Relaxed structures from a DFT study of interstitial Ru at the basal ⟨a⟩ edge dislocation in Ru (P63/mmc)

They can include metastable forms and reference structures, such as a clean host or a free molecule. Learned potentials proposed many of the starting structures, and made any amorphous part.

The defect in the dipole's cell (Ru745), relaxed in PBEsol with the first 502 atoms held:
745
Lattice="41.8698 0 0 0.0729 25.5336 2.3305 0 0 9.3219" pbc="T T T"
Ru 9.901 5.577 0.554
Ru 4.471 1.298 0.74
Ru 15.733 1.311 0.733
Ru 7.262 1.406 0.698
Ru 10.095 1.443 0.69
Ru 12.938 1.419 0.696
Ru 4.173 5.471 0.749
Ru 16.022 5.474 0.738
Ru 7.103 5.578 0.681
Ru 13.245 5.621 0.669
Ru 21.319 1.009 0.784
Ru 40.768 1.008 0.784
Ru 1.676 1.15 0.764
Ru 18.534 1.159 0.763
Ru 29.698 4.915 0.788
Ru 32.416 4.92 0.789
Ru 26.981 4.971 0.786
Ru 35.134 4.976 0.785
Ru 24.264 5.072 0.781
Ru 37.849 5.077 0.781
Ru 21.541 5.201 0.775
Ru 40.57 5.202 0.775
Ru 1.43 5.335 0.768
Ru 18.815 5.339 0.767
Ru 8.628 3.496 1.405
Ru 11.547 3.532 1.365
Ru 0.19 3.17 1.537
Ru 20.036 3.173 1.536
Ru 2.963 3.311 1.514
Ru 17.249 3.324 1.504
Ru 5.788 3.47 1.456
Ru 14.428 3.473 1.461
Ru 31.063 7.032 1.546
Ru 25.691 7.139 1.548
Ru 28.376 7.061 1.546
Ru 33.751 7.065 1.547
Ru 36.436 7.144 1.549
Ru 23.187 11.537 1.545
Ru 38.963 11.541 1.546
Ru 22.799 3.031 1.552
Ru 39.3 3.033 1.553
Ru 23.013 7.254 1.551
Ru 39.115 7.257 1.551
Ru 20.35 7.39 1.56
Ru 41.782 7.389 1.557
Ru 2.553 7.53 1.575
Ru 17.712 7.539 1.58
Ru 5.15 7.698 1.622
Ru 15.136 7.723 1.636
Ru 20.576 11.691 1.563
Ru 41.578 11.687 1.561
Ru 2.316 11.837 1.58
Ru 17.971 11.848 1.583
Ru 4.92 11.984 1.602
Ru 15.368 11.998 1.605
Ru 7.533 12.089 1.621
Ru 10.146 12.115 1.636
Ru 12.755 12.094 1.623
Ru 41.43 16 1.55
Ru 2.19 16.139 1.56
Ru 18.112 16.15 1.561
Ru 4.835 16.262 1.568
Ru 7.493 16.35 1.574
Ru 15.468 16.273 1.569
Ru 10.153 16.38 1.577
Ru 12.812 16.356 1.575
Ru 7.663 7.888 1.708
Ru 12.62 7.874 1.74
Ru 10.159 7.818 1.769
Ru 11.422 5.6 2.842
Ru 8.68 5.588 2.918
Ru 8.665 1.425 3.028
Ru 11.523 1.447 3.008
Ru 14.332 1.374 3.049
Ru 5.598 5.536 3.048
Ru 39.378 0.937 3.123
Ru 0.287 1.079 3.105
Ru 19.927 1.083 3.104
Ru 3.072 1.224 3.084
Ru 17.135 1.235 3.081
Ru 5.876 1.366 3.051
Ru 28.34 4.937 3.118
Ru 31.057 4.91 3.119
Ru 33.775 4.941 3.117
Ru 25.622 5.018 3.114
Ru 36.492 5.023 3.114
Ru 22.904 5.135 3.109
Ru 39.209 5.138 3.109
Ru 0.062 5.268 3.103
Ru 20.179 5.269 3.102
Ru 2.804 5.402 3.094
Ru 17.424 5.408 3.087
Ru 14.637 5.551 3.055
Ru 28.409 9.181 3.082
Ru 33.728 9.185 3.083
Ru 25.753 9.265 3.088
Ru 36.386 9.271 3.089
Ru 23.11 9.389 3.096
Ru 39.031 9.393 3.096
Ru 20.483 9.535 3.108
Ru 41.662 9.532 3.106
Ru 2.405 9.682 3.123
Ru 17.877 9.694 3.126
Ru 20.646 13.848 3.094
Ru 41.514 13.845 3.095
Ru 2.259 13.991 3.11
Ru 18.035 14.002 3.112
Ru 4.883 14.128 3.126
Ru 15.413 14.139 3.127
Ru 7.516 14.218 3.138
Ru 12.781 14.225 3.141
Ru 10.149 14.255 3.145
Ru 41.309 18.143 3.099
Ru 2.106 18.274 3.105
Ru 18.208 18.285 3.106
Ru 4.784 18.389 3.108
Ru 15.529 18.399 3.109
Ru 7.47 18.469 3.11
Ru 10.157 18.503 3.111
Ru 12.845 18.476 3.11
Ru 41.029 22.362 3.119
Ru 1.918 22.499 3.104
Ru 18.419 22.509 3.104
Ru 4.67 22.621 3.091
Ru 15.664 22.633 3.09
Ru 7.418 22.709 3.08
Ru 10.166 22.745 3.076
Ru 12.916 22.717 3.08
Ru 4.992 9.849 3.151
Ru 15.295 9.866 3.158
Ru 7.577 9.971 3.202
Ru 10.145 9.992 3.228
Ru 12.716 9.982 3.209
Ru 10.095 3.496 3.707
Ru 12.965 3.523 3.729
Ru 4.374 3.387 3.818
Ru 15.847 3.402 3.819
Ru 7.219 3.535 3.766
Ru 6.004 24.78 3.836
Ru 14.339 24.794 3.835
Ru 8.776 24.852 3.818
Ru 11.563 24.857 3.816
Ru 24.178 2.965 3.89
Ru 37.924 2.969 3.89
Ru 21.42 3.101 3.875
Ru 40.679 3.101 3.876
Ru 1.574 3.241 3.858
Ru 18.645 3.248 3.851
Ru 29.719 7.038 3.877
Ru 32.407 7.041 3.877
Ru 27.032 7.095 3.877
Ru 35.094 7.098 3.878
Ru 24.351 7.192 3.88
Ru 37.776 7.198 3.88
Ru 21.679 7.32 3.885
Ru 40.451 7.322 3.884
Ru 1.236 7.458 3.894
Ru 19.028 7.463 3.896
Ru 3.858 7.61 3.922
Ru 16.419 7.627 3.931
Ru 37.652 11.47 3.869
Ru 21.881 11.614 3.884
Ru 40.271 11.614 3.884
Ru 1.012 11.762 3.901
Ru 19.273 11.769 3.903
Ru 3.618 11.914 3.922
Ru 16.671 11.926 3.925
Ru 6.225 12.043 3.942
Ru 14.065 12.057 3.946
Ru 0.873 16.07 3.886
Ru 19.427 16.079 3.886
Ru 3.511 16.205 3.895
Ru 16.792 16.215 3.895
Ru 6.163 16.311 3.901
Ru 14.141 16.321 3.902
Ru 8.823 16.374 3.906
Ru 11.482 16.376 3.906
Ru 0.649 20.329 3.881
Ru 19.677 20.339 3.882
Ru 3.369 20.455 3.876
Ru 16.955 20.466 3.876
Ru 6.086 20.557 3.871
Ru 8.803 20.618 3.868
Ru 11.521 20.618 3.868
Ru 14.239 20.567 3.871
Ru 0.451 24.524 3.873
Ru 19.899 24.53 3.872
Ru 3.228 24.663 3.855
Ru 17.116 24.674 3.852
Ru 6.408 7.809 3.983
Ru 13.884 7.835 4.021
Ru 8.841 12.116 3.961
Ru 11.449 12.112 3.962
Ru 8.9 7.882 4.086
Ru 11.399 7.853 4.086
Ru 10.269 5.571 5.209
Ru 13.051 5.58 5.301
Ru 21.319 1.009 5.445
Ru 40.768 1.008 5.445
Ru 1.677 1.151 5.426
Ru 18.533 1.158 5.423
Ru 4.471 1.296 5.399
Ru 15.732 1.314 5.398
Ru 7.263 1.408 5.362
Ru 10.099 1.441 5.35
Ru 12.938 1.415 5.354
Ru 29.699 4.918 5.45
Ru 32.417 4.917 5.449
Ru 26.981 4.971 5.446
Ru 35.133 4.976 5.447
Ru 24.264 5.072 5.442
Ru 37.85 5.078 5.442
Ru 21.542 5.2 5.436
Ru 40.57 5.203 5.437
Ru 1.424 5.335 5.429
Ru 18.805 5.34 5.428
Ru 4.2 5.466 5.408
Ru 16.055 5.485 5.403
Ru 6.974 5.611 5.356
Ru 27.08 9.217 5.416
Ru 29.738 9.161 5.411
Ru 32.398 9.161 5.412
Ru 35.058 9.222 5.416
Ru 24.429 9.324 5.422
Ru 37.711 9.328 5.423
Ru 21.794 9.461 5.431
Ru 40.349 9.462 5.431
Ru 1.101 9.605 5.444
Ru 19.177 9.613 5.447
Ru 40.21 13.77 5.416
Ru 0.951 13.918 5.433
Ru 19.341 13.926 5.434
Ru 3.57 14.062 5.449
Ru 0.77 18.21 5.434
Ru 19.542 18.219 5.433
Ru 3.444 18.335 5.437
Ru 16.87 18.346 5.438
Ru 6.126 18.435 5.439
Ru 14.188 18.442 5.44
Ru 8.813 18.493 5.441
Ru 11.502 18.498 5.441
Ru 0.54 22.431 5.442
Ru 19.799 22.439 5.442
Ru 3.295 22.563 5.428
Ru 17.041 22.574 5.428
Ru 6.044 22.671 5.416
Ru 8.793 22.734 5.408
Ru 11.54 22.739 5.406
Ru 14.29 22.681 5.415
Ru 3.703 9.761 5.466
Ru 16.585 9.782 5.469
Ru 6.28 9.925 5.505
Ru 14.003 9.938 5.516
Ru 16.725 14.076 5.45
Ru 6.198 14.183 5.463
Ru 8.833 14.246 5.474
Ru 14.098 14.19 5.466
Ru 11.465 14.251 5.474
Ru 8.864 9.995 5.552
Ru 11.425 9.997 5.553
Ru 8.654 3.524 6.037
Ru 5.778 3.46 6.131
Ru 11.563 3.492 6.06
Ru 14.411 3.491 6.104
Ru 10.173 24.868 6.145
Ru 22.8 3.03 6.213
Ru 39.301 3.033 6.214
Ru 0.189 3.17 6.199
Ru 20.034 3.174 6.195
Ru 2.968 3.313 6.171
Ru 17.253 3.323 6.17
Ru 31.063 7.032 6.207
Ru 25.691 7.139 6.209
Ru 28.375 7.061 6.207
Ru 33.75 7.065 6.208
Ru 36.436 7.144 6.209
Ru 23.013 7.254 6.212
Ru 39.115 7.258 6.212
Ru 20.35 7.39 6.219
Ru 41.782 7.389 6.219
Ru 2.556 7.528 6.234
Ru 17.717 7.541 6.242
Ru 23.187 11.538 6.206
Ru 38.963 11.541 6.207
Ru 20.576 11.691 6.224
Ru 41.578 11.687 6.222
Ru 2.316 11.837 6.241
Ru 17.971 11.849 6.244
Ru 41.43 15.999 6.211
Ru 2.19 16.139 6.221
Ru 18.112 16.15 6.222
Ru 4.835 16.262 6.229
Ru 7.493 16.349 6.235
Ru 15.468 16.273 6.23
Ru 10.152 16.38 6.238
Ru 12.812 16.356 6.235
Ru 2.01 20.394 6.209
Ru 18.316 20.404 6.209
Ru 4.727 20.509 6.204
Ru 15.597 20.52 6.204
Ru 7.445 20.594 6.2
Ru 10.162 20.626 6.198
Ru 12.879 20.6 6.2
Ru 40.931 24.453 6.213
Ru 1.84 24.595 6.194
Ru 18.507 24.604 6.193
Ru 4.617 24.726 6.174
Ru 15.727 24.736 6.174
Ru 7.388 24.823 6.159
Ru 12.949 24.831 6.153
Ru 5.148 7.696 6.282
Ru 15.139 7.734 6.302
Ru 4.92 11.984 6.263
Ru 15.369 11.998 6.266
Ru 7.533 12.088 6.28
Ru 10.145 12.115 6.297
Ru 12.755 12.094 6.286
Ru 10.139 7.82 6.431
Ru 7.669 7.877 6.381
Ru 12.633 7.89 6.387
Ru 8.727 5.606 7.514
Ru 11.46 5.591 7.553
Ru 3.073 1.223 7.745
Ru 17.135 1.237 7.741
Ru 5.872 1.363 7.715
Ru 8.673 1.441 7.674
Ru 11.529 1.432 7.689
Ru 14.325 1.382 7.705
Ru 5.578 5.539 7.727
Ru 14.614 5.551 7.693
Ru 28.409 9.181 7.743
Ru 33.728 9.184 7.744
Ru 25.753 9.266 7.749
Ru 7.418 22.709 7.742
Ru 10.167 22.744 7.737
Ru 12.915 22.716 7.74
Ru 39.378 0.937 7.785
Ru 0.286 1.079 7.766
Ru 19.926 1.083 7.765
Ru 28.34 4.937 7.779
Ru 31.057 4.91 7.78
Ru 33.775 4.941 7.779
Ru 25.622 5.018 7.775
Ru 36.492 5.023 7.775
Ru 22.904 5.135 7.77
Ru 39.209 5.138 7.77
Ru 0.06 5.268 7.764
Ru 20.178 5.269 7.763
Ru 2.807 5.401 7.752
Ru 17.427 5.41 7.752
Ru 36.386 9.271 7.75
Ru 23.109 9.389 7.757
Ru 39.031 9.393 7.757
Ru 20.483 9.535 7.768
Ru 41.662 9.532 7.768
Ru 2.405 9.682 7.783
Ru 17.878 9.694 7.788
Ru 4.992 9.846 7.812
Ru 15.296 9.871 7.82
Ru 20.646 13.849 7.755
Ru 41.515 13.844 7.756
Ru 2.259 13.991 7.771
Ru 18.035 14.002 7.772
Ru 4.883 14.127 7.786
Ru 15.413 14.14 7.789
Ru 7.516 14.219 7.8
Ru 12.781 14.225 7.801
Ru 10.149 14.255 7.806
Ru 41.309 18.143 7.761
Ru 2.105 18.275 7.767
Ru 18.207 18.285 7.767
Ru 4.785 18.389 7.769
Ru 15.53 18.399 7.77
Ru 7.469 18.47 7.771
Ru 10.158 18.503 7.772
Ru 12.845 18.476 7.771
Ru 41.028 22.362 7.781
Ru 1.919 22.499 7.765
Ru 18.419 22.508 7.765
Ru 4.671 22.622 7.751
Ru 15.664 22.633 7.752
Ru 7.572 9.978 7.861
Ru 10.147 9.992 7.889
Ru 12.711 9.979 7.872
Ru 7.233 3.523 8.403
Ru 10.09 3.501 8.373
Ru 12.978 3.547 8.415
Ru 21.419 3.101 8.536
Ru 40.678 3.101 8.538
Ru 1.576 3.241 8.517
Ru 18.647 3.249 8.515
Ru 4.365 3.387 8.488
Ru 15.836 3.402 8.469
Ru 29.719 7.039 8.538
Ru 32.407 7.04 8.538
Ru 27.032 7.094 8.539
Ru 35.094 7.1 8.539
Ru 24.351 7.193 8.541
Ru 37.776 7.197 8.541
Ru 21.679 7.32 8.545
Ru 40.451 7.322 8.545
Ru 37.652 11.469 8.53
Ru 21.881 11.613 8.545
Ru 40.271 11.614 8.545
Ru 0.873 16.071 8.547
Ru 19.428 16.078 8.547
Ru 0.649 20.33 8.542
Ru 19.678 20.338 8.543
Ru 3.37 20.455 8.537
Ru 16.956 20.466 8.537
Ru 6.086 20.557 8.532
Ru 8.803 20.615 8.529
Ru 11.521 20.622 8.529
Ru 14.238 20.566 8.532
Ru 0.45 24.524 8.534
Ru 19.899 24.531 8.533
Ru 3.229 24.663 8.515
Ru 17.116 24.675 8.513
Ru 6.003 24.781 8.498
Ru 8.778 24.85 8.479
Ru 14.338 24.793 8.495
Ru 11.565 24.858 8.479
Ru 24.178 2.964 8.551
Ru 37.923 2.969 8.551
Ru 1.237 7.458 8.554
Ru 19.03 7.463 8.559
Ru 3.858 7.607 8.583
Ru 16.42 7.631 8.595
Ru 1.012 11.762 8.562
Ru 19.273 11.769 8.564
Ru 3.618 11.912 8.583
Ru 16.671 11.928 8.587
Ru 6.224 12.047 8.604
Ru 8.841 12.112 8.62
Ru 11.449 12.118 8.625
Ru 14.064 12.053 8.607
Ru 3.511 16.204 8.556
Ru 16.792 16.216 8.557
Ru 6.163 16.312 8.562
Ru 14.141 16.32 8.564
Ru 8.823 16.373 8.567
Ru 11.483 16.377 8.567
Ru 6.411 7.811 8.66
Ru 13.888 7.837 8.66
Ru 8.905 7.877 8.739
Ru 11.405 7.865 8.753
Ru 27.08 9.218 10.076
Ru 29.738 9.159 10.072
Ru 32.398 9.162 10.073
Ru 35.058 9.221 10.077
Ru 24.429 9.323 10.083
Ru 37.71 9.328 10.084
Ru 21.794 9.461 10.093
Ru 40.349 9.461 10.092
Ru 1.102 9.605 10.105
Ru 19.177 9.613 10.107
Ru 3.701 9.763 10.126
Ru 16.581 9.779 10.133
Ru 40.21 13.77 10.077
Ru 0.951 13.918 10.094
Ru 19.341 13.926 10.095
Ru 3.57 14.063 10.11
Ru 16.725 14.075 10.112
Ru 6.198 14.181 10.124
Ru 8.833 14.248 10.134
Ru 11.465 14.249 10.136
Ru 14.098 14.192 10.126
Ru 0.77 18.21 10.094
Ru 19.542 18.219 10.095
Ru 3.444 18.335 10.098
Ru 16.87 18.346 10.099
Ru 6.126 18.434 10.101
Ru 14.188 18.444 10.101
Ru 8.813 18.495 10.102
Ru 11.502 18.497 10.102
Ru 0.54 22.431 10.102
Ru 19.8 22.439 10.104
Ru 3.295 22.563 10.089
Ru 17.041 22.575 10.089
Ru 6.044 22.671 10.077
Ru 8.793 22.735 10.068
Ru 11.541 22.739 10.069
Ru 14.289 22.68 10.076
Ru 6.283 9.923 10.167
Ru 14.004 9.938 10.177
Ru 8.863 10.001 10.21
Ru 11.424 9.991 10.218
Ru 4.617 24.724 10.837
Ru 15.725 24.739 10.833
Ru 7.392 24.823 10.816
Ru 12.953 24.833 10.817
Ru 10.167 24.869 10.807
Ru 2.01 20.394 10.87
Ru 18.316 20.404 10.87
Ru 4.728 20.509 10.865
Ru 15.597 20.52 10.865
Ru 7.445 20.593 10.861
Ru 10.162 20.626 10.859
Ru 12.88 20.6 10.861
Ru 40.932 24.453 10.874
Ru 1.84 24.595 10.855
Ru 18.506 24.604 10.854
Ru 29.668 0.627 0.793
Ru 26.887 0.734 0.799
Ru 32.444 0.654 0.795
Ru 35.233 0.769 0.794
Ru 24.095 0.875 0.79
Ru 38.005 0.886 0.792
Ru 28.434 11.299 1.537
Ru 31.072 11.27 1.536
Ru 33.711 11.313 1.539
Ru 25.802 11.397 1.543
Ru 36.34 11.415 1.542
Ru 31.063 15.516 1.524
Ru 28.492 15.561 1.524
Ru 33.647 15.567 1.545
Ru 25.915 15.68 1.543
Ru 36.218 15.713 1.545
Ru 23.333 15.844 1.549
Ru 38.816 15.852 1.549
Ru 28.314 2.799 1.564
Ru 31.051 2.768 1.566
Ru 33.796 2.818 1.56
Ru 25.56 2.902 1.557
Ru 36.551 2.921 1.558
Ru 20.732 15.999 1.555
Ru 30.989 17.63 3.015
Ru 31.05 0.613 3.124
Ru 28.292 0.657 3.128
Ru 33.835 0.709 3.13
Ru 25.496 0.8 3.126
Ru 36.617 0.825 3.125
Ru 22.707 0.944 3.117
Ru 31.068 9.147 3.086
Ru 28.453 13.428 3.075
Ru 31.075 13.388 3.074
Ru 25.844 13.538 3.078
Ru 33.688 13.452 3.081
Ru 36.294 13.562 3.081
Ru 23.248 13.689 3.086
Ru 38.9 13.699 3.087
Ru 28.569 17.648 3.071
Ru 33.522 17.744 3.059
Ru 26.039 17.842 3.056
Ru 36.074 17.868 3.084
Ru 23.468 17.995 3.089
Ru 38.68 18.002 3.096
Ru 20.852 18.142 3.098
Ru 29.602 21.965 3.148
Ru 32.8 22.019 3.133
Ru 26.684 22.121 3.126
Ru 35.56 22.134 3.128
Ru 23.905 22.24 3.112
Ru 38.317 22.243 3.119
Ru 21.159 22.377 3.108
Ru 31.974 19.77 3.849
Ru 27.554 19.859 3.808
Ru 26.942 2.848 3.888
Ru 29.686 2.772 3.894
Ru 32.42 2.79 3.891
Ru 35.173 2.867 3.889
Ru 27.117 11.333 3.867
Ru 29.753 11.271 3.863
Ru 32.392 11.276 3.864
Ru 35.027 11.355 3.869
Ru 24.492 11.461 3.876
Ru 29.776 15.479 3.862
Ru 32.349 15.528 3.851
Ru 27.195 15.586 3.861
Ru 34.927 15.643 3.876
Ru 24.622 15.761 3.88
Ru 37.513 15.784 3.879
Ru 22.033 15.921 3.883
Ru 40.119 15.924 3.882
Ru 34.533 19.944 3.929
Ru 25.002 20.059 3.892
Ru 37.164 20.074 3.894
Ru 22.343 20.202 3.883
Ru 39.833 20.194 3.889
Ru 31.147 24.006 3.895
Ru 28.292 24.062 3.905
Ru 34.015 24.154 3.898
Ru 25.448 24.251 3.89
Ru 36.795 24.273 3.889
Ru 22.67 24.394 3.879
Ru 39.562 24.396 3.885
Ru 29.774 19.802 4.652
Ru 26.885 0.732 5.447
Ru 29.762 13.375 5.408
Ru 32.387 13.392 5.399
Ru 27.141 13.456 5.401
Ru 34.994 13.495 5.41
Ru 24.545 13.608 5.414
Ru 37.597 13.627 5.413
Ru 21.946 13.767 5.422
Ru 29.793 17.487 5.437
Ru 32.26 17.6 5.38
Ru 27.316 17.701 5.373
Ru 34.79 17.785 5.415
Ru 24.767 17.912 5.418
Ru 37.371 17.936 5.425
Ru 22.17 18.074 5.428
Ru 39.994 18.07 5.431
Ru 22.539 22.304 5.445
Ru 39.679 22.301 5.445
Ru 29.676 0.634 5.457
Ru 32.441 0.659 5.456
Ru 35.231 0.767 5.457
Ru 24.099 0.871 5.451
Ru 38.005 0.886 5.452
Ru 28.191 21.9 5.476
Ru 31.277 21.857 5.479
Ru 34.131 22.053 5.469
Ru 25.318 22.154 5.45
Ru 36.936 22.179 5.451
Ru 28.314 2.801 6.222
Ru 31.053 2.767 6.225
Ru 33.796 2.822 6.222
Ru 25.562 2.905 6.216
Ru 36.552 2.921 6.218
Ru 28.433 11.297 6.2
Ru 31.073 11.267 6.199
Ru 33.712 11.314 6.199
Ru 25.801 11.396 6.204
Ru 36.341 11.414 6.203
Ru 31.079 15.447 6.197
Ru 28.467 15.488 6.199
Ru 33.643 15.576 6.2
Ru 25.907 15.682 6.207
Ru 36.22 15.714 6.209
Ru 23.331 15.844 6.212
Ru 38.815 15.853 6.211
Ru 20.73 16 6.217
Ru 26.422 19.968 6.234
Ru 35.77 20.022 6.238
Ru 23.731 20.136 6.216
Ru 38.486 20.135 6.225
Ru 21.013 20.27 6.217
Ru 41.182 20.263 6.216
Ru 29.736 23.995 6.235
Ru 32.571 24.081 6.217
Ru 26.886 24.151 6.21
Ru 35.396 24.206 6.22
Ru 24.068 24.318 6.212
Ru 38.176 24.329 6.218
Ru 21.282 24.464 6.206
Ru 33.029 19.888 6.27
Ru 29.795 19.747 7.009
Ru 31.068 9.149 7.748
Ru 28.451 13.416 7.747
Ru 31.074 13.385 7.749
Ru 33.69 13.44 7.735
Ru 25.844 13.534 7.739
Ru 36.295 13.563 7.743
Ru 23.247 13.688 7.747
Ru 38.901 13.698 7.748
Ru 28.557 17.608 7.689
Ru 31.009 17.564 7.691
Ru 33.51 17.717 7.714
Ru 26.059 17.839 7.739
Ru 36.066 17.875 7.746
Ru 31.054 0.633 7.788
Ru 28.284 0.668 7.785
Ru 33.833 0.708 7.788
Ru 25.49 0.807 7.781
Ru 36.619 0.827 7.783
Ru 22.705 0.945 7.776
Ru 23.48 17.999 7.75
Ru 38.674 18.004 7.757
Ru 20.857 18.145 7.76
Ru 32.737 21.977 7.803
Ru 26.707 22.065 7.781
Ru 35.552 22.123 7.788
Ru 23.922 22.235 7.778
Ru 38.309 22.24 7.781
Ru 21.163 22.374 7.769
Ru 29.695 22.002 7.936
Ru 35.172 2.867 8.549
Ru 27.116 11.336 8.532
Ru 29.753 11.271 8.528
Ru 32.393 11.275 8.529
Ru 35.028 11.356 8.531
Ru 24.491 11.462 8.537
Ru 29.771 15.49 8.519
Ru 32.366 15.49 8.532
Ru 27.185 15.572 8.544
Ru 34.929 15.642 8.533
Ru 24.623 15.762 8.536
Ru 37.514 15.783 8.54
Ru 22.034 15.924 8.544
Ru 40.119 15.925 8.542
Ru 25.067 20.062 8.548
Ru 22.361 20.203 8.545
Ru 39.828 20.195 8.549
Ru 33.991 24.143 8.546
Ru 25.467 24.245 8.54
Ru 36.795 24.272 8.549
Ru 22.67 24.392 8.539
Ru 39.559 24.396 8.546
Ru 26.939 2.848 8.551
Ru 29.683 2.78 8.557
Ru 32.423 2.787 8.555
Ru 27.774 19.888 8.597
Ru 34.43 19.96 8.565
Ru 37.143 20.075 8.558
Ru 31.186 24.006 8.585
Ru 28.264 24.097 8.551
Ru 31.737 19.784 8.686
Ru 29.845 17.642 9.988
Ru 32.279 17.616 10.044
Ru 29.764 13.391 10.075
Ru 32.38 13.405 10.075
Ru 27.153 13.466 10.076
Ru 34.993 13.497 10.069
Ru 24.548 13.611 10.073
Ru 37.597 13.628 10.074
Ru 21.947 13.767 10.083
Ru 27.324 17.724 10.057
Ru 34.793 17.795 10.061
Ru 24.78 17.92 10.068
Ru 37.371 17.938 10.086
Ru 22.172 18.072 10.087
Ru 39.993 18.07 10.091
Ru 28.122 22.01 10.134
Ru 34.15 22.068 10.116
Ru 25.313 22.168 10.108
Ru 36.933 22.181 10.112
Ru 22.535 22.307 10.102
Ru 39.68 22.301 10.105
Ru 31.23 21.854 10.209
Ru 33.114 19.891 10.914
Ru 26.442 20.004 10.87
Ru 35.779 20.024 10.892
Ru 23.707 20.135 10.875
Ru 38.493 20.136 10.883
Ru 21.013 20.27 10.875
Ru 41.183 20.262 10.877
Ru 29.724 24.04 10.871
Ru 32.564 24.067 10.875
Ru 26.866 24.18 10.873
Ru 35.4 24.215 10.877
Ru 24.062 24.325 10.868
Ru 38.176 24.331 10.878
Ru 21.281 24.466 10.866
Ru 29.188 19.845 10.975
